Relaxed surfaces of Cu3Li5Te8Cs8 (P222)

Miller indices refer to the conventional cell with roughly a = 13.5 Å, b = 6.8 Å, c = 8.1 Å. A slab's termination, or an adsorbate's site, needn't be the most stable one. Unless it was free, the lattice is the bulk crystal's, which may come from another functional.

A (001) slab (16 Cs, 6 Cu, 10 Li and 16 Te atoms), relaxed in r2SCAN+rVV10:
48
Lattice="6.7776 0 0 0 13.5361 0 0 0 30.0357" pbc="T T F"
Cs 5.087 1.687 7.918
Cs 1.71 5.046 7.894
Cs 5.067 8.49 7.894
Cs 1.69 11.849 7.918
Te 1.699 1.588 9.415
Te 5.143 5.127 9.371
Te 1.634 8.41 9.371
Te 5.079 11.948 9.415
Cu 0 0 10.81
Cu 3.389 0 10.81
Li 3.391 3.369 10.821
Li 6.774 3.356 10.82
Cu 0 6.768 10.805
Li 3.389 6.768 10.818
Li 0.003 10.181 10.82
Li 3.387 10.167 10.821
Te 5.078 1.588 12.22
Te 1.699 11.948 12.22
Te 1.634 5.127 12.26
Te 5.144 8.409 12.26
Cs 1.689 1.688 13.728
Cs 5.066 5.043 13.749
Cs 1.712 8.493 13.749
Cs 5.089 11.848 13.728
Cs 5.089 1.688 16.308
Cs 1.712 5.043 16.287
Cs 5.066 8.493 16.287
Cs 1.689 11.848 16.308
Te 1.699 1.588 17.816
Te 5.144 5.127 17.775
Te 1.634 8.409 17.775
Te 5.078 11.948 17.816
Cu 0 0 19.226
Cu 3.389 0 19.226
Li 0.003 3.356 19.215
Li 3.387 3.369 19.215
Cu 0 6.768 19.23
Li 3.389 6.768 19.217
Li 3.391 10.167 19.215
Li 6.774 10.181 19.215
Te 5.079 1.588 20.62
Te 1.699 11.948 20.62
Te 1.634 5.127 20.665
Te 5.143 8.41 20.665
Cs 1.69 1.687 22.118
Cs 5.067 5.046 22.142
Cs 1.71 8.49 22.142
Cs 5.087 11.849 22.118

A (102) slab (24 Cs, 9 Cu, 15 Li and 24 Te atoms), relaxed in r2SCAN+rVV10 with the first 36 atoms held:
72
Lattice="6.7776 0 0 0 28.2473 0 0 0 31.3902" pbc="T T F"
Cs 1.691 2.186 13.018
Te 1.698 16.42 13.132
Cu 0 11.089 13.284
Li 3.389 11.089 13.284
Te 1.698 5.758 13.436
Cs 1.691 19.992 13.55
Cs 5.072 27.21 13.979
Te 5.124 13.081 14.14
Li 0 7.812 14.26
Li 3.389 7.826 14.256
Te 5.079 2.662 14.358
Cs 5.087 16.756 14.514
Cs 1.705 23.921 14.959
Te 1.654 9.891 15.09
Cu 0 4.603 15.216
Cu 3.389 4.603 15.216
Te 1.654 27.562 15.342
Cs 1.705 13.532 15.473
Cs 5.087 20.698 15.917
Te 5.079 6.544 16.074
Li 0 1.393 16.172
Li 3.389 1.379 16.176
Te 5.124 24.373 16.292
Cs 5.072 10.243 16.452
Cs 1.691 17.461 16.881
Te 1.698 3.447 16.996
Cu 0 26.364 17.148
Li 3.389 26.364 17.148
Te 1.698 21.033 17.299
Cs 1.691 7.02 17.414
Cs 5.072 14.238 17.843
Te 5.124 0.108 18.003
Li 0 23.087 18.124
Li 3.389 23.101 18.12
Te 5.079 17.936 18.222
Cs 5.087 3.783 18.378
Cs 5.078 18.437 8.04
Cs 1.682 14.994 8.895
Te 1.689 18.565 9.364
Cs 5.064 11.843 9.952
Te 5.073 15.633 10.343
Li 0.278 20.611 10.452
Li 3.106 20.607 10.453
Cs 1.716 8.581 10.969
Te 1.696 22.793 11.094
Cu 0.09 17.463 11.228
Cu 3.292 17.468 11.226
Te 1.632 12.246 11.397
Cs 5.089 5.365 11.967
Te 5.082 19.48 11.98
Li 3.387 14.335 12.221
Li 6.764 14.344 12.224
Cs 5.086 23.432 12.291
Te 5.147 9.104 12.355
Te 1.629 25.192 19.016
Cs 1.8 10.754 19.205
Cu 0.04 19.892 19.155
Cu 3.341 19.885 19.161
Cs 1.695 0.606 19.44
Te 1.697 14.516 19.439
Te 5.074 21.785 19.986
Li 3.409 16.746 20.167
Li 6.758 16.715 20.157
Te 5.253 11.44 20.368
Cs 5.06 25.58 20.422
Cu 6.4 13.699 20.763
Li 3.732 13.486 21.031
Te 1.688 18.771 20.992
Cs 1.684 22.37 21.415
Te 5.109 15.514 22.11
Cs 5.083 19.206 22.483
Cs 1.682 15.648 23.378

A (401) slab (32 Cs, 12 Cu, 20 Li and 32 Te atoms), relaxed in r2SCAN+rVV10:
96
Lattice="6.7776 0 0 0 34.9768 0 0 0 27.9371" pbc="T T F"
Cs 5.14 2.087 7.935
Cs 1.768 28.005 7.919
Te 1.757 0.824 7.974
Cs 5.06 19.265 8.009
Te 5.21 26.669 8.096
Cs 1.697 10.26 8.292
Te 1.672 17.951 8.266
Te 5.088 8.947 8.394
Cs 1.702 4.754 8.728
Cs 1.655 21.707 9.204
Li 3.147 33.845 9.165
Li 0.327 33.864 9.163
Li 3.692 24.876 9.266
Cs 5.094 30.429 9.275
Li 0.254 16.068 9.534
Li 3.091 16.069 9.533
Cu 6.359 24.941 9.588
Cs 5.064 12.75 9.668
Te 1.663 31.624 9.946
Cu 3.83 7.368 9.969
Cu 6.344 7.366 9.971
Te 5.082 22.728 10.128
Te 5.08 5.121 10.402
Te 1.674 13.909 10.406
Te 1.661 25.509 11.015
Te 5.159 34.342 10.977
Te 1.7 7.944 11.304
Te 5.061 16.595 11.328
Cs 1.719 1.004 11.688
Cs 5.034 26.975 11.83
Cs 1.672 18.199 11.961
Li 3.397 32.424 12.044
Cu 0.045 32.466 12.004
Cs 5.088 9.406 12.217
Li 3.361 23.522 12.28
Li 6.757 23.549 12.258
Cu 0.03 14.787 12.374
Cu 3.312 14.787 12.379
Li 0.032 5.922 12.524
Li 3.36 5.915 12.551
Cs 1.71 29.196 12.673
Cs 5.063 20.315 12.925
Cs 1.673 11.544 13.092
Cs 5.082 2.778 13.172
Te 5.151 30.54 13.18
Te 5.061 12.985 13.45
Te 1.669 21.684 13.522
Te 1.645 4.091 13.839
Te 1.645 33.081 14.098
Te 1.669 15.489 14.415
Te 5.061 24.188 14.487
Te 5.151 6.633 14.757
Cs 1.673 25.629 14.845
Cs 5.082 34.395 14.765
Cs 5.063 16.858 15.012
Cs 1.71 7.977 15.264
Li 0.032 31.251 15.413
Li 3.36 31.258 15.386
Cu 0.03 22.386 15.563
Cu 3.312 22.385 15.558
Li 6.757 13.624 15.679
Li 3.361 13.651 15.657
Cs 5.088 27.767 15.72
Cu 0.045 4.707 15.933
Li 3.397 4.749 15.893
Cs 1.672 18.974 15.976
Cs 5.034 10.198 16.107
Cs 1.719 1.192 16.25
Te 5.061 20.578 16.609
Te 1.7 29.229 16.633
Te 1.661 11.664 16.922
Te 5.159 2.831 16.96
Te 1.674 23.264 17.531
Te 5.08 32.052 17.535
Te 5.082 14.445 17.809
Te 1.663 5.549 17.992
Cu 3.83 29.805 17.968
Cu 6.344 29.807 17.966
Cu 6.359 12.232 18.35
Cs 5.064 24.423 18.269
Li 0.254 21.105 18.404
Li 3.091 21.104 18.405
Cs 5.094 6.744 18.662
Li 3.692 12.297 18.672
Cs 1.655 15.466 18.733
Li 0.327 3.309 18.774
Li 3.147 3.328 18.772
Cs 1.702 32.419 19.209
Te 5.088 28.226 19.543
Cs 1.697 26.913 19.646
Te 1.672 19.222 19.671
Te 5.21 10.504 19.841
Cs 5.06 17.908 19.929
Cs 5.14 0.109 20.002
Te 1.757 1.372 19.963
Cs 1.768 9.168 20.018

A (102) slab (24 Cs, 9 Cu, 15 Li and 24 Te atoms), relaxed in r2SCAN+rVV10 with the first 42 atoms held:
72
Lattice="6.7776 0 0 0 28.2473 0 0 0 32.3698" pbc="T T F"
Cs 1.691 2.186 13.018
Te 1.698 16.42 13.132
Cu 0 11.089 13.284
Li 3.389 11.089 13.284
Te 1.698 5.758 13.436
Cs 1.691 19.992 13.55
Cs 5.072 27.21 13.979
Te 5.124 13.081 14.14
Li 0 7.812 14.26
Li 3.389 7.826 14.256
Te 5.079 2.662 14.358
Cs 5.087 16.756 14.514
Cs 1.705 23.921 14.959
Te 1.654 9.891 15.09
Cu 0 4.603 15.216
Cu 3.389 4.603 15.216
Te 1.654 27.562 15.342
Cs 1.705 13.532 15.473
Cs 5.087 20.698 15.917
Te 5.079 6.544 16.074
Li 0 1.393 16.172
Li 3.389 1.379 16.176
Te 5.124 24.373 16.292
Cs 5.072 10.243 16.452
Cs 1.691 17.461 16.881
Te 1.698 3.447 16.996
Cu 0 26.364 17.148
Li 3.389 26.364 17.148
Te 1.698 21.033 17.299
Cs 1.691 7.02 17.414
Cs 5.072 14.238 17.843
Te 5.124 0.108 18.003
Li 0 23.087 18.124
Li 3.389 23.101 18.12
Te 5.079 17.936 18.222
Cs 5.087 3.783 18.378
Cs 1.705 10.948 18.823
Te 1.654 25.165 18.953
Cu 0 19.877 19.08
Cu 3.389 19.877 19.08
Te 1.654 14.589 19.206
Cs 1.705 0.559 19.337
Cs 5.189 18.558 8.17
Cs 1.716 15.091 8.943
Te 1.716 18.662 9.488
Cs 5.071 11.872 9.96
Te 5.099 15.655 10.359
Li 3.342 20.275 10.545
Cs 1.717 8.597 10.968
Cu 0.062 17.486 11.288
Cu 3.384 17.537 11.277
Te 1.639 12.252 11.395
Cs 5.089 5.374 11.972
Te 5.142 19.488 12.134
Li 3.398 14.349 12.23
Li 6.772 14.35 12.232
Te 5.148 9.103 12.354
Te 5.077 21.794 19.984
Li 3.391 16.679 20.108
Li 6.763 16.671 20.11
Te 5.112 11.393 20.205
Cs 5.081 25.562 20.397
Te 1.691 18.775 20.902
Li 3.325 13.394 21.131
Cu 6.771 13.44 21.135
Cs 1.688 22.347 21.384
Li 0.033 10.704 21.935
Te 5.104 15.397 22.019
Cs 5.081 19.127 22.378
Te 1.554 12.348 23.08
Cs 1.673 15.985 23.421
Cs 4.919 12.548 24.359

A (100) slab (16 Cs, 6 Cu, 10 Li and 16 Te atoms), relaxed in r2SCAN+rVV10:
48
Lattice="6.7776 0 0 0 16.1257 0 0 0 29.9161" pbc="T T F"
Li 3.389 8.063 8.37
Cs 5.02 2.745 8.939
Cs 1.757 13.38 8.939
Cu 0 0 9.348
Cs 1.582 5.291 9.636
Te 5.026 6.56 9.621
Te 1.752 9.566 9.621
Cs 5.195 10.834 9.636
Te 1.743 1.569 9.782
Te 5.034 14.557 9.782
Li 0 8.063 11.4
Li 3.389 8.063 11.473
Li 3.389 0 11.563
Li 0 0 11.866
Cs 5.066 5.219 13.132
Cs 1.712 10.907 13.132
Te 1.67 6.71 13.223
Te 5.107 9.416 13.223
Cs 1.679 2.815 13.339
Cs 5.099 13.311 13.339
Te 5.044 1.365 13.429
Te 1.734 14.761 13.429
Cu 3.389 8.063 14.828
Cu 0 8.063 14.892
Cu 0 0 15.024
Cu 3.389 0 15.088
Te 5.044 6.698 16.487
Te 1.734 9.428 16.487
Cs 1.679 5.248 16.577
Cs 5.099 10.878 16.577
Te 1.67 1.353 16.693
Te 5.107 14.773 16.693
Cs 5.066 2.844 16.784
Cs 1.712 13.282 16.784
Li 0 8.063 18.05
Li 3.389 0 18.444
Li 3.389 8.063 18.353
Li 0 0 18.516
Te 1.743 6.494 20.134
Te 5.034 9.632 20.134
Te 5.026 1.503 20.295
Cs 1.582 2.771 20.28
Cs 5.195 13.354 20.28
Te 1.752 14.623 20.295
Cu 0 8.063 20.568
Cs 5.02 5.317 20.977
Cs 1.757 10.808 20.977
Li 3.389 0 21.546

A (001) slab (24 Cs, 9 Cu, 15 Li and 24 Te atoms), relaxed in r2SCAN+rVV10 with the first 24 atoms held:
72
Lattice="6.7776 0 0 0 13.5361 0 0 0 38.0986" pbc="T T F"
Cs 5.087 1.689 16.253
Cs 1.705 5.052 16.254
Cs 5.072 8.484 16.254
Cs 1.691 11.847 16.253
Te 1.698 1.615 17.673
Te 5.124 5.104 17.661
Te 1.654 8.432 17.661
Te 5.079 11.921 17.673
Cu 0 0 19.049
Cu 3.389 0 19.049
Li 0 3.349 19.049
Li 3.389 3.363 19.049
Cu 0 6.768 19.049
Li 3.389 6.768 19.049
Li 0 10.187 19.049
Li 3.389 10.173 19.049
Te 5.079 1.615 20.426
Te 1.654 5.104 20.438
Te 5.124 8.432 20.438
Te 1.698 11.921 20.426
Cs 1.691 1.689 21.846
Cs 5.072 5.052 21.844
Cs 1.705 8.484 21.844
Cs 5.087 11.847 21.846
Cs 5.09 1.688 7.828
Cs 1.713 5.045 7.813
Cs 5.065 8.491 7.813
Cs 1.688 11.848 7.828
Te 1.7 1.586 9.328
Te 5.144 5.123 9.288
Te 1.634 8.413 9.288
Te 5.078 11.95 9.328
Cu 0 0 10.728
Cu 3.389 0 10.729
Li 3.39 3.361 10.735
Li 6.777 3.352 10.735
Cu 0 6.768 10.725
Li 3.389 6.768 10.733
Li 0.001 10.184 10.735
Li 3.387 10.175 10.735
Te 5.079 1.587 12.139
Te 1.699 11.95 12.139
Te 1.635 5.124 12.177
Te 5.143 8.413 12.177
Cs 1.689 1.69 13.636
Cs 5.088 11.846 13.636
Cs 5.066 5.045 13.651
Cs 1.712 8.491 13.651
Cs 1.712 5.045 24.447
Cs 5.066 8.491 24.447
Cs 5.088 1.69 24.463
Cs 1.689 11.846 24.463
Te 5.143 5.124 25.922
Te 1.635 8.413 25.922
Te 1.699 1.587 25.959
Te 5.079 11.95 25.959
Cu 0 0 27.37
Cu 3.389 0 27.37
Li 0.001 3.352 27.364
Li 3.387 3.361 27.363
Cu 0 6.768 27.374
Li 3.389 6.768 27.365
Li 3.39 10.175 27.363
Li 6.777 10.184 27.364
Te 5.078 1.586 28.77
Te 1.634 5.123 28.811
Te 5.144 8.413 28.811
Te 1.7 11.95 28.77
Cs 1.688 1.688 30.271
Cs 5.065 5.045 30.285
Cs 1.713 8.491 30.285
Cs 5.09 11.848 30.271
